Relaxed structures from a DFT study of N on O's site in amorphous InGaZnO4 of low density (4.75 g/cm³)

They can include metastable forms and reference structures, such as a clean host or a free molecule. Learned potentials proposed many of the starting structures, and made any amorphous part.

A periodic cell (Ga24In24NO95Zn24, charge +1), relaxed in r2SCAN:
168
Lattice="13.6523 0 0 0 13.6523 0 0 0 13.6523" pbc="T T T"
In 5.75 2.546 0.014
In 10.95 9.64 0.036
Zn 3.623 5.162 0.172
Zn 7.818 5.196 0.208
In 12.748 12.836 0.23
O 6.113 0.563 0.328
N 1.964 4.292 0.343
O 11.366 7.72 0.49
O 9.686 5.05 0.628
O 12.537 10.797 0.617
O 8.868 9.654 0.741
In 1.812 2.03 0.842
Zn 9.45 13.566 1.031
O 7.582 7.079 1.069
O 6.604 4.047 1.168
In 5.441 7.897 1.235
Ga 0.216 4.633 1.261
Ga 7.549 10.859 1.273
O 4.116 2.174 1.486
O 3.659 8.993 1.523
O 11.317 13.593 1.536
O 0.469 8.622 1.61
O 13.602 2.859 1.66
Zn 4.915 0.297 1.813
O 8.394 12.186 2.122
Ga 13.549 10.37 2.174
O 3.734 12.503 2.208
O 6.283 9.966 2.308
Ga 9.871 4.923 2.426
In 12.322 7.602 2.354
Ga 2.103 8.484 2.367
O 8.977 1.134 2.519
O 13.431 5.86 2.547
O 0.014 12.266 2.469
Zn 10.761 1.738 2.728
Zn 8.514 7.216 2.703
In 4.284 10.606 2.677
O 1.892 1.344 2.893
Ga 6.497 4.425 2.936
O 10.468 6.635 3.004
In 1.886 12.959 3.01
O 10.8 3.598 3.147
O 1.825 10.349 3.053
O 6.195 0.417 3.304
In 3.485 3.144 3.263
O 8.133 5.258 3.341
O 5.598 7.51 3.273
O 12.25 9.578 3.277
Zn 12.046 13.007 3.32
Ga 7.952 13.507 3.329
O 4.725 4.911 3.36
O 2.436 7.024 3.437
O 1.746 4.062 3.56
In 0.228 2.457 3.727
Zn 6.832 8.99 3.889
O 12.168 1.23 3.98
Ga 4.179 6.615 4.027
O 6.824 3.242 4.354
In 0.773 5.742 4.415
O 8.511 8.103 4.354
Ga 5.952 1.652 4.589
O 3.918 10.13 4.74
O 4.136 2.015 4.844
Ga 2.147 10.633 4.901
Zn 11.305 3.873 4.973
O 2.084 12.494 5.049
O 13.257 4.024 5.075
In 10.357 7.076 5.104
O 12.447 7.312 5.094
Zn 12.674 9.416 5.113
O 11.45 12.505 5.129
O 8.198 12.954 5.061
In 7.969 4.655 5.543
O 6.452 9.461 5.708
O 10.007 5.087 5.784
O 4.101 7.242 5.754
O 0.899 9.742 5.782
Ga 9.75 12.271 5.774
O 0.368 1.183 5.934
Ga 4.702 9.015 6.049
In 11.921 0.7 6.163
Zn 7.638 7.879 6.242
O 5.967 0.955 6.291
O 1.081 6.247 6.393
O 11.446 2.679 6.542
Ga 1.541 13.521 6.525
O 6.937 6.102 6.616
Ga 4.271 1.703 6.687
Zn 13.497 3.09 6.735
O 9.522 7.856 6.81
O 9.456 10.786 6.758
O 9.78 0.152 6.98
O 12.22 9.393 7.01
In 7.655 0.163 7.124
O 8.22 3.368 7.173
In 13.102 7.356 7.178
Zn 7.613 10.284 7.227
O 2.836 0.904 7.429
In 2.638 7.315 7.423
O 4.968 3.147 7.541
Zn 10.098 3.574 7.625
O 3.901 9.044 7.692
O 0.9 12.315 7.735
In 0.489 10.24 7.818
O 6.963 12.014 7.855
Ga 6.717 3.068 8.185
O 6.962 8.676 8.2
O 0.971 8.287 8.301
In 10.926 10.532 8.279
O 12.235 0.631 8.499
O 0.519 3.044 8.47
O 11.622 6.57 8.487
Ga 9.976 7.444 8.481
O 2.86 5.699 8.675
In 6.752 6.554 8.664
Zn 10.333 0.168 8.819
Zn 4.192 4.397 8.805
O 7.259 1.44 8.855
Zn 1.94 1.72 9.006
O 11.131 3.72 9.225
Zn 1.335 4.688 9.161
Zn 5.182 9.053 9.2
O 6.212 4.494 9.348
O 12.774 10.913 9.266
O 8.753 6.354 9.36
O 10.115 8.995 9.447
Zn 12.518 2.363 9.509
O 10.037 11.993 9.509
In 13.358 12.829 9.56
In 6.593 11.833 9.815
O 2.917 3.23 9.869
Ga 11.709 5.323 9.868
O 5.401 7.26 10.069
O 1.218 0.385 10.236
O 13.487 5.189 10.378
O 5.062 10.564 10.393
O 9.927 0.938 10.523
In 7.985 1.358 10.839
Ga 9.309 9.718 10.908
O 7.742 10.563 11.001
O 6.648 13.408 11.146
Ga 8.986 6.363 11.177
Zn 6.333 4.273 11.258
O 13.338 2.484 11.391
O 10.706 5.786 11.381
In 10.394 12.706 11.472
Ga 3.072 3.204 11.657
O 12.46 13.098 11.756
Ga 0.763 1.017 11.89
Ga 13.588 4.222 11.937
Zn 5.604 7.02 11.894
O 9.075 8.084 11.942
O 7.434 5.768 12.005
Zn 6.007 10.223 12.012
O 10.48 10.638 11.997
O 7.162 2.75 12.065
O 4.63 3.874 12.372
O 2.469 1.724 12.47
O 1.772 4.423 12.468
Ga 7.009 13.041 12.912
O 8.866 13.318 12.896
O 6.273 8.613 12.999
Zn 11.152 5.955 13.312
O 12.822 4.966 13.403
Ga 8.051 8.311 13.433
O 4.777 6.496 13.536
O 6.469 11.414 13.536
O 0.723 0.369 13.632

A periodic cell (Ga24In24NO95Zn24, charge +1), relaxed in HSE06:
168
Lattice="13.6523 0 0 0 13.6523 0 0 0 13.6523" pbc="T T T"
In 5.756 2.547 0.018
In 10.956 9.652 0.034
Zn 3.628 5.162 0.161
Zn 7.828 5.201 0.215
In 12.751 12.839 0.219
O 6.087 0.566 0.312
N 1.96 4.292 0.319
O 11.376 7.74 0.482
O 9.695 5.059 0.638
O 12.529 10.811 0.624
O 8.87 9.657 0.745
In 1.809 2.042 0.842
O 7.578 7.087 1.064
Zn 9.463 13.55 1.054
O 6.612 4.037 1.169
Ga 0.229 4.654 1.246
In 5.432 7.911 1.223
Ga 7.551 10.862 1.277
O 4.113 2.188 1.497
O 3.665 9.016 1.519
O 11.337 13.59 1.531
O 13.612 2.884 1.646
O 0.479 8.627 1.587
Zn 4.914 0.3 1.821
O 8.39 12.181 2.136
Ga 13.558 10.366 2.167
O 3.729 12.504 2.236
In 12.331 7.608 2.336
Ga 2.108 8.486 2.347
O 6.277 9.992 2.316
Ga 9.888 4.926 2.433
O 8.999 1.112 2.549
O 13.45 5.878 2.544
O 0.037 12.254 2.482
Zn 10.776 1.745 2.726
Zn 8.521 7.202 2.698
In 4.28 10.609 2.686
O 1.874 1.345 2.881
Ga 6.511 4.42 2.936
O 10.481 6.64 3
In 1.887 12.972 3.025
O 10.818 3.603 3.146
O 1.824 10.326 3.06
O 5.592 7.523 3.248
O 6.213 0.436 3.301
In 3.501 3.154 3.265
O 8.145 5.249 3.334
O 12.275 9.559 3.271
Zn 12.066 13.013 3.317
Ga 7.957 13.496 3.346
O 4.742 4.911 3.359
O 2.452 7.019 3.401
O 1.763 4.058 3.547
In 0.224 2.476 3.69
Zn 6.828 8.999 3.889
O 12.197 1.235 3.973
Ga 4.188 6.622 4.008
O 8.5 8.095 4.346
O 6.833 3.252 4.363
In 0.801 5.726 4.396
Ga 5.965 1.662 4.589
O 3.916 10.14 4.742
O 4.152 2.028 4.838
Ga 2.144 10.632 4.898
Zn 11.326 3.882 4.975
O 13.285 4.007 5.066
In 10.337 7.082 5.098
O 12.403 7.333 5.127
Zn 12.685 9.408 5.119
O 2.079 12.491 5.051
O 11.425 12.537 5.132
O 8.19 12.94 5.075
In 7.975 4.657 5.551
O 4.092 7.248 5.73
O 6.443 9.455 5.709
O 10.003 5.09 5.75
O 0.897 9.767 5.796
Ga 9.741 12.277 5.8
O 0.355 1.138 5.974
Ga 4.694 9.014 6.044
In 11.918 0.698 6.156
Zn 7.623 7.871 6.242
O 5.969 0.95 6.281
O 1.068 6.29 6.345
O 11.452 2.667 6.533
Ga 1.546 13.495 6.546
O 6.937 6.088 6.623
Ga 4.276 1.694 6.677
Zn 13.519 3.041 6.72
O 9.509 7.841 6.81
O 9.462 10.8 6.793
O 9.748 0.157 6.998
O 12.225 9.409 7.028
In 7.633 0.146 7.133
O 8.221 3.386 7.182
In 13.089 7.367 7.173
Zn 7.606 10.288 7.237
O 2.844 0.897 7.422
In 2.626 7.307 7.4
O 4.967 3.135 7.534
Zn 10.105 3.549 7.627
O 3.885 9.023 7.679
In 0.494 10.229 7.834
O 0.936 12.29 7.767
O 6.946 12.015 7.881
Ga 6.713 3.075 8.176
O 6.941 8.666 8.19
O 0.967 8.275 8.286
In 10.94 10.525 8.304
O 12.238 0.617 8.512
O 0.532 3.036 8.466
O 11.619 6.581 8.49
Ga 9.971 7.451 8.479
O 2.847 5.68 8.622
In 6.753 6.558 8.664
Zn 10.341 0.15 8.829
O 7.243 1.445 8.841
Zn 4.187 4.387 8.795
Zn 1.953 1.713 9.01
O 11.143 3.726 9.222
Zn 1.332 4.682 9.165
Zn 5.152 9.035 9.202
O 6.205 4.492 9.341
O 12.793 10.914 9.274
O 8.744 6.372 9.363
Zn 12.531 2.365 9.506
O 10.106 8.997 9.451
O 10.072 11.983 9.528
In 13.365 12.822 9.565
In 6.546 11.825 9.825
O 2.923 3.23 9.884
Ga 11.706 5.331 9.866
O 5.399 7.243 10.065
O 1.209 0.382 10.246
O 13.481 5.185 10.379
O 5.037 10.553 10.402
O 9.885 0.917 10.527
In 7.955 1.351 10.814
Ga 9.293 9.721 10.909
O 7.72 10.552 10.968
O 6.651 13.394 11.146
Ga 8.977 6.371 11.175
Zn 6.346 4.263 11.251
O 13.346 2.488 11.398
O 10.695 5.792 11.372
In 10.378 12.707 11.482
Ga 3.079 3.2 11.667
O 12.431 13.084 11.771
Ga 0.774 1.028 11.895
Ga 13.587 4.225 11.937
Zn 5.602 7.038 11.896
O 9.056 8.086 11.941
O 7.436 5.758 12.004
Zn 6 10.234 12.024
O 10.446 10.637 12.011
O 7.146 2.726 12.052
O 4.631 3.866 12.384
O 2.472 1.726 12.481
O 1.769 4.406 12.478
Ga 7.014 13.051 12.916
O 8.868 13.302 12.919
O 6.276 8.622 13.006
Zn 11.154 5.965 13.303
O 12.831 4.981 13.396
Ga 8.051 8.319 13.439
O 4.748 6.528 13.532
O 6.485 11.424 13.537
O 0.712 0.385 13.631

A periodic cell (Ga24In24NO95Zn24, net moment 1 μB), relaxed in r2SCAN:
168
Lattice="13.6523 0 0 0 13.6523 0 0 0 13.6523" pbc="T T T"
In 5.701 2.575 0.005
In 10.97 9.629 0.138
Zn 7.861 5.127 0.191
O 6.046 0.576 0.295
In 12.786 12.743 0.252
O 9.745 5.059 0.63
O 11.399 7.709 0.597
O 12.681 10.681 0.591
O 8.835 9.629 0.799
In 1.938 1.82 0.887
N 1.981 5.962 0.944
O 7.568 7.004 1.073
Zn 9.438 13.489 1.056
O 6.692 3.958 1.188
In 5.395 7.738 1.186
Ga 0.367 4.984 1.277
Ga 7.439 10.795 1.282
O 4.051 2.171 1.488
O 3.525 8.699 1.469
O 11.297 13.508 1.498
O 0.572 3.205 1.657
Zn 4.94 0.175 1.802
O 0.493 8.529 1.83
Ga 2.065 7.623 1.907
O 8.322 12.114 2.121
O 3.735 12.414 2.134
O 6.121 9.892 2.242
Ga 0.02 10.334 2.219
Ga 9.886 4.95 2.434
O 13.633 12.305 2.394
In 12.294 7.635 2.53
O 8.976 1.043 2.562
In 4.007 10.399 2.555
Zn 8.427 7.192 2.744
Zn 10.691 1.717 2.833
O 13.293 5.815 2.757
O 1.859 1.244 2.932
Ga 6.535 4.348 2.943
O 1.818 10.62 3.04
In 1.897 12.857 3.043
O 10.409 6.659 3.058
O 10.771 3.591 3.155
O 6.201 0.364 3.286
In 3.498 3.132 3.297
O 5.568 7.434 3.257
O 12.255 9.679 3.3
Zn 12.062 13.02 3.288
O 4.791 4.829 3.431
O 8.137 5.232 3.362
Ga 7.934 13.415 3.352
O 2.438 6.821 3.574
In 0.308 2.491 3.76
O 12.237 1.272 3.907
Zn 6.71 8.993 3.856
Ga 4.205 6.524 4.096
O 1.888 3.894 4.164
O 6.899 3.155 4.346
O 8.425 8.127 4.359
In 0.809 5.679 4.539
Ga 5.989 1.587 4.588
O 3.848 10.027 4.694
O 4.176 1.911 4.802
Ga 2.119 10.615 4.904
Zn 11.279 3.894 4.979
O 13.193 4.028 5.105
In 10.287 7.097 5.146
O 12.36 7.415 5.139
Zn 12.62 9.499 5.147
O 2.102 12.483 5.115
O 11.449 12.562 5.112
O 8.206 12.919 5.091
In 7.964 4.613 5.546
O 6.399 9.474 5.69
O 9.991 5.096 5.819
O 4.119 7.196 5.814
O 0.854 9.772 5.805
Ga 9.773 12.274 5.799
O 0.357 1.187 5.974
Ga 4.655 9.003 6.038
In 11.932 0.714 6.175
Zn 7.562 7.872 6.213
O 5.987 0.903 6.297
O 11.428 2.672 6.54
O 1 6.235 6.528
Ga 1.549 13.524 6.545
O 6.937 6.071 6.601
Ga 4.292 1.694 6.655
Zn 13.503 3.095 6.755
O 9.45 7.897 6.833
O 9.476 10.793 6.784
O 9.797 0.141 7.014
O 12.201 9.468 7.059
In 7.67 0.145 7.155
O 8.242 3.337 7.174
In 13.055 7.432 7.213
Zn 7.619 10.268 7.197
O 2.859 0.901 7.405
O 5.037 3.186 7.393
In 2.621 7.32 7.464
Zn 10.105 3.593 7.629
O 3.87 9.06 7.693
In 0.485 10.291 7.849
O 0.892 12.358 7.794
O 6.984 11.989 7.868
Ga 6.726 3.053 8.169
O 6.954 8.662 8.166
O 0.963 8.334 8.328
In 10.915 10.574 8.347
O 12.24 0.685 8.544
O 0.569 3.089 8.488
O 11.568 6.619 8.487
Ga 9.929 7.495 8.498
In 6.757 6.524 8.644
Zn 4.195 4.33 8.723
O 2.89 5.672 8.683
Zn 10.347 0.214 8.862
O 7.258 1.431 8.865
Zn 1.974 1.705 8.987
Zn 1.272 4.814 9.084
O 11.139 3.754 9.217
Zn 5.195 9.053 9.168
O 6.228 4.472 9.329
O 12.773 10.949 9.319
O 8.748 6.375 9.388
Zn 12.554 2.432 9.536
O 10.11 9.022 9.498
O 10.024 12.034 9.558
In 13.341 12.871 9.62
O 3.253 2.939 9.747
In 6.631 11.809 9.83
Ga 11.686 5.364 9.868
O 5.411 7.262 10.023
O 1.179 0.462 10.279
O 13.466 5.308 10.303
O 5.084 10.545 10.386
O 9.919 0.958 10.568
In 7.969 1.364 10.857
Ga 9.332 9.708 10.996
O 7.758 10.542 11.031
O 6.648 13.396 11.143
Zn 6.324 4.252 11.246
Ga 9.009 6.358 11.203
O 13.359 2.645 11.403
O 10.731 5.801 11.413
Ga 3.121 3.217 11.508
In 10.376 12.722 11.525
Zn 5.687 7.019 11.833
O 12.439 13.108 11.786
Ga 0.703 1.148 11.909
Ga 0.168 4.395 11.877
O 2.007 4.65 11.933
O 7.468 5.734 12
O 9.1 8.069 11.997
Zn 6.011 10.19 12.015
O 7.189 2.759 12.095
O 10.478 10.647 12.096
O 4.653 3.839 12.321
O 2.389 1.888 12.504
Ga 6.979 13.042 12.918
O 8.83 13.32 12.921
O 6.295 8.594 13.012
Zn 3.239 5.464 13.22
Zn 11.24 5.969 13.338
O 13.004 5.092 13.371
O 4.829 6.397 13.385
Ga 8.056 8.274 13.483
O 6.43 11.413 13.521
O 0.674 0.404 13.612

A periodic cell (Ga24In24NO95Zn24, net moment 1 μB), relaxed in HSE06:
168
Lattice="13.6523 0 0 0 13.6523 0 0 0 13.6523" pbc="T T T"
In 10.97 9.632 0.124
Zn 7.869 5.121 0.192
O 6.028 0.579 0.28
In 12.787 12.767 0.256
O 9.75 5.067 0.636
O 11.411 7.727 0.592
O 12.641 10.715 0.611
O 8.832 9.626 0.799
In 1.942 1.822 0.894
N 1.922 6.036 0.908
O 7.551 7.003 1.065
Zn 9.448 13.482 1.081
O 6.696 3.942 1.186
In 5.373 7.743 1.167
Ga 0.354 5.002 1.281
Ga 7.443 10.799 1.287
O 4.044 2.181 1.496
O 3.522 8.725 1.471
O 11.32 13.564 1.5
O 0.595 3.228 1.648
Zn 4.949 0.177 1.811
O 0.481 8.557 1.828
Ga 2.054 7.663 1.915
O 8.328 12.106 2.136
O 6.117 9.92 2.25
Ga 0.003 10.351 2.224
O 3.733 12.417 2.151
Ga 9.903 4.952 2.437
O 13.639 12.309 2.4
In 12.288 7.653 2.527
O 9.002 1.022 2.602
In 4.008 10.41 2.565
Zn 8.422 7.17 2.737
Zn 10.727 1.727 2.789
O 13.3 5.843 2.765
O 1.837 1.231 2.919
Ga 6.55 4.338 2.938
O 1.814 10.628 3.049
O 10.803 3.596 3.134
O 10.413 6.665 3.052
In 1.899 12.855 3.054
O 5.555 7.448 3.224
O 6.223 0.372 3.287
In 3.527 3.143 3.299
O 12.257 9.677 3.309
Zn 12.081 13.044 3.297
O 4.811 4.832 3.428
O 8.151 5.214 3.352
Ga 7.947 13.401 3.372
O 2.449 6.814 3.547
In 0.316 2.504 3.727
O 12.264 1.289 3.912
Zn 6.704 9.001 3.853
O 1.901 3.891 4.121
Ga 4.211 6.532 4.078
O 6.902 3.162 4.354
O 8.409 8.111 4.35
In 0.838 5.664 4.52
Ga 6.003 1.589 4.588
O 3.843 10.033 4.695
O 4.194 1.92 4.797
Ga 2.117 10.621 4.907
Zn 11.306 3.889 4.969
O 13.228 4.011 5.098
In 10.266 7.096 5.138
O 2.102 12.484 5.119
O 11.429 12.594 5.122
O 8.201 12.895 5.108
O 12.314 7.44 5.165
Zn 12.629 9.495 5.162
In 7.973 4.611 5.547
O 6.39 9.466 5.691
O 9.992 5.09 5.775
O 4.115 7.2 5.792
O 0.853 9.798 5.82
Ga 9.768 12.279 5.829
O 0.349 1.144 6.019
Ga 4.648 9.001 6.035
In 11.933 0.716 6.176
Zn 7.547 7.861 6.21
O 5.992 0.894 6.288
O 11.44 2.664 6.533
O 0.994 6.286 6.47
Ga 4.298 1.678 6.647
O 6.941 6.054 6.604
Ga 1.556 13.496 6.569
Zn 13.53 3.057 6.745
O 9.437 7.876 6.829
O 9.486 10.804 6.821
O 9.767 0.146 7.034
O 12.212 9.478 7.085
In 7.65 0.122 7.165
O 8.246 3.353 7.178
In 13.046 7.439 7.207
Zn 7.616 10.268 7.21
O 2.871 0.888 7.403
O 5.035 3.165 7.393
In 2.61 7.309 7.444
Zn 10.115 3.572 7.626
O 3.855 9.038 7.682
O 0.931 12.329 7.829
In 0.495 10.276 7.871
O 6.968 11.985 7.896
Ga 6.727 3.055 8.155
O 6.934 8.651 8.155
O 0.959 8.318 8.317
In 10.933 10.563 8.375
O 0.576 3.08 8.49
O 11.569 6.626 8.488
Ga 9.927 7.497 8.493
O 12.246 0.665 8.563
O 2.879 5.655 8.635
In 6.762 6.524 8.638
Zn 4.196 4.32 8.716
Zn 10.358 0.19 8.874
O 7.25 1.434 8.851
Zn 1.986 1.694 8.993
Zn 1.287 4.79 9.127
O 11.146 3.758 9.217
Zn 5.168 9.03 9.171
O 6.232 4.468 9.314
O 12.795 10.948 9.333
O 8.742 6.389 9.387
Zn 12.563 2.433 9.537
O 10.097 9.019 9.499
O 10.06 12.017 9.578
In 13.352 12.861 9.633
O 3.235 2.953 9.758
In 6.577 11.8 9.842
Ga 11.683 5.369 9.867
O 5.416 7.239 10.017
O 1.178 0.452 10.294
O 13.457 5.301 10.314
O 5.055 10.53 10.396
O 9.891 0.932 10.575
In 7.954 1.355 10.831
Ga 9.307 9.707 10.99
O 7.729 10.526 10.998
O 6.657 13.384 11.144
Zn 6.353 4.223 11.229
Ga 9 6.364 11.198
O 13.369 2.641 11.415
O 10.72 5.812 11.404
Ga 3.142 3.223 11.521
In 10.368 12.714 11.537
Zn 5.707 7.016 11.832
O 12.416 13.086 11.81
Ga 0.727 1.158 11.916
Ga 0.162 4.389 11.883
O 2.006 4.653 11.901
O 7.468 5.724 11.995
O 9.071 8.069 11.994
Zn 6 10.198 12.028
O 7.214 2.735 12.09
O 10.445 10.634 12.099
O 4.691 3.804 12.294
O 2.391 1.91 12.521
Ga 6.989 13.05 12.923
O 8.839 13.29 12.946
O 6.287 8.595 13.019
Zn 3.157 5.584 13.149
Zn 11.24 5.977 13.329
O 13 5.086 13.373
O 4.785 6.418 13.367
Ga 8.047 8.277 13.49
O 6.446 11.421 13.522
O 0.685 0.406 13.609
In 5.713 2.573 13.648

A periodic cell (Ga24In24NO95Zn24, charge -1), relaxed in r2SCAN:
168
Lattice="13.6523 0 0 0 13.6523 0 0 0 13.6523" pbc="T T T"
In 5.705 2.577 0.001
In 10.966 9.612 0.146
Zn 7.87 5.105 0.181
In 12.814 12.714 0.242
O 6.037 0.573 0.29
O 9.748 5.051 0.638
O 11.399 7.69 0.585
O 12.7 10.643 0.578
O 8.82 9.609 0.801
In 1.904 1.843 0.903
N 2.089 5.796 1.149
O 7.546 6.986 1.069
Zn 9.456 13.469 1.055
O 6.679 3.969 1.196
In 5.343 7.656 1.164
Ga 0.441 4.981 1.297
Ga 7.428 10.789 1.28
O 4.047 2.168 1.487
O 3.508 8.641 1.486
O 11.311 13.465 1.479
O 0.477 3.159 1.669
Zn 4.912 0.182 1.798
Ga 2.075 7.476 1.944
O 0.527 8.484 1.859
O 8.32 12.107 2.115
O 3.739 12.388 2.123
O 6.113 9.913 2.246
Ga 0.04 10.288 2.213
Ga 9.889 4.966 2.443
O 13.636 12.275 2.383
In 12.322 7.606 2.506
In 3.99 10.355 2.537
O 8.982 1.026 2.554
Zn 8.424 7.214 2.73
O 13.264 5.775 2.782
O 1.837 1.222 2.928
Zn 10.673 1.727 2.872
Ga 6.538 4.38 2.949
O 1.824 10.612 3.042
In 1.902 12.842 3.03
O 10.406 6.678 3.054
In 3.488 3.246 3.227
O 10.723 3.595 3.199
O 6.195 0.37 3.27
O 5.554 7.452 3.254
O 12.259 9.655 3.292
Zn 12.072 13.013 3.274
Ga 7.922 13.41 3.34
O 8.139 5.26 3.366
O 4.818 4.874 3.486
In 0.304 2.494 3.755
O 2.416 6.956 3.762
Zn 6.693 9.002 3.846
O 12.227 1.263 3.909
Ga 4.193 6.57 4.139
O 1.885 3.883 4.198
O 6.931 3.16 4.324
O 8.423 8.147 4.349
Ga 5.976 1.618 4.547
In 0.823 5.686 4.544
O 4.177 1.99 4.748
O 3.857 10.028 4.7
Ga 2.127 10.607 4.902
Zn 11.293 3.926 5
O 13.199 4.026 5.12
In 10.287 7.119 5.141
Zn 12.633 9.477 5.141
O 2.102 12.479 5.112
O 11.441 12.566 5.106
O 8.198 12.92 5.083
O 12.359 7.409 5.169
In 7.981 4.615 5.535
O 6.408 9.496 5.687
O 9.996 5.12 5.83
O 0.852 9.783 5.806
Ga 9.767 12.282 5.797
O 4.197 7.201 5.881
O 0.35 1.182 5.98
Ga 4.666 9.028 6.061
In 11.928 0.722 6.162
Zn 7.561 7.883 6.199
O 5.971 0.929 6.261
O 11.427 2.674 6.546
Ga 1.552 13.525 6.537
Ga 4.274 1.742 6.598
O 6.966 6.076 6.596
O 1 6.221 6.556
Zn 13.522 3.1 6.761
O 9.448 7.917 6.831
O 9.476 10.803 6.784
O 9.78 0.149 7.01
In 7.647 0.161 7.132
O 12.206 9.47 7.061
O 8.244 3.325 7.157
In 13.062 7.426 7.228
Zn 7.619 10.28 7.19
O 2.862 0.928 7.372
O 5.035 3.207 7.377
In 2.628 7.322 7.461
Zn 10.101 3.58 7.635
O 3.851 9.1 7.701
In 0.49 10.298 7.847
O 0.912 12.365 7.804
O 6.978 12.003 7.863
Ga 6.723 3.057 8.151
O 6.947 8.675 8.156
O 0.97 8.343 8.331
In 10.919 10.571 8.344
O 12.239 0.682 8.546
O 0.575 3.096 8.496
O 11.562 6.617 8.492
Ga 9.928 7.497 8.493
In 6.759 6.531 8.63
Zn 4.201 4.333 8.73
O 2.904 5.682 8.691
Zn 10.347 0.201 8.854
O 7.25 1.437 8.858
Zn 1.986 1.713 8.978
Zn 1.294 4.818 9.132
O 11.129 3.748 9.224
Zn 5.19 9.065 9.161
O 6.249 4.473 9.316
O 12.777 10.959 9.314
O 8.745 6.385 9.388
Zn 12.561 2.436 9.536
O 10.116 9.02 9.501
O 10.018 12.023 9.557
In 13.348 12.88 9.628
O 3.258 2.939 9.743
In 6.639 11.813 9.828
Ga 11.678 5.359 9.872
O 5.411 7.272 9.999
O 1.196 0.468 10.28
O 13.451 5.311 10.306
O 5.085 10.557 10.384
O 9.923 0.946 10.56
In 7.978 1.369 10.853
Ga 9.331 9.701 10.999
O 7.754 10.528 11.018
O 6.657 13.401 11.14
Zn 6.373 4.22 11.231
Ga 9.008 6.361 11.204
O 13.361 2.65 11.398
O 10.726 5.798 11.417
Ga 3.142 3.259 11.509
In 10.377 12.712 11.525
O 2.016 4.698 11.832
Zn 5.656 6.992 11.805
O 12.437 13.079 11.779
Ga 0.729 1.174 11.906
Ga 0.177 4.405 11.885
O 7.472 5.73 11.996
O 9.084 8.069 12.001
Zn 6.011 10.174 12.01
O 7.275 2.765 12.131
O 10.471 10.638 12.106
O 4.732 3.762 12.24
O 2.371 1.956 12.523
Ga 6.982 13.046 12.92
O 8.835 13.312 12.921
O 6.265 8.575 13.008
Zn 3.059 5.619 13.233
Zn 11.266 5.932 13.344
O 4.78 6.356 13.321
O 13.013 5.057 13.389
Ga 8.025 8.262 13.482
O 6.44 11.408 13.503
O 0.699 0.382 13.587
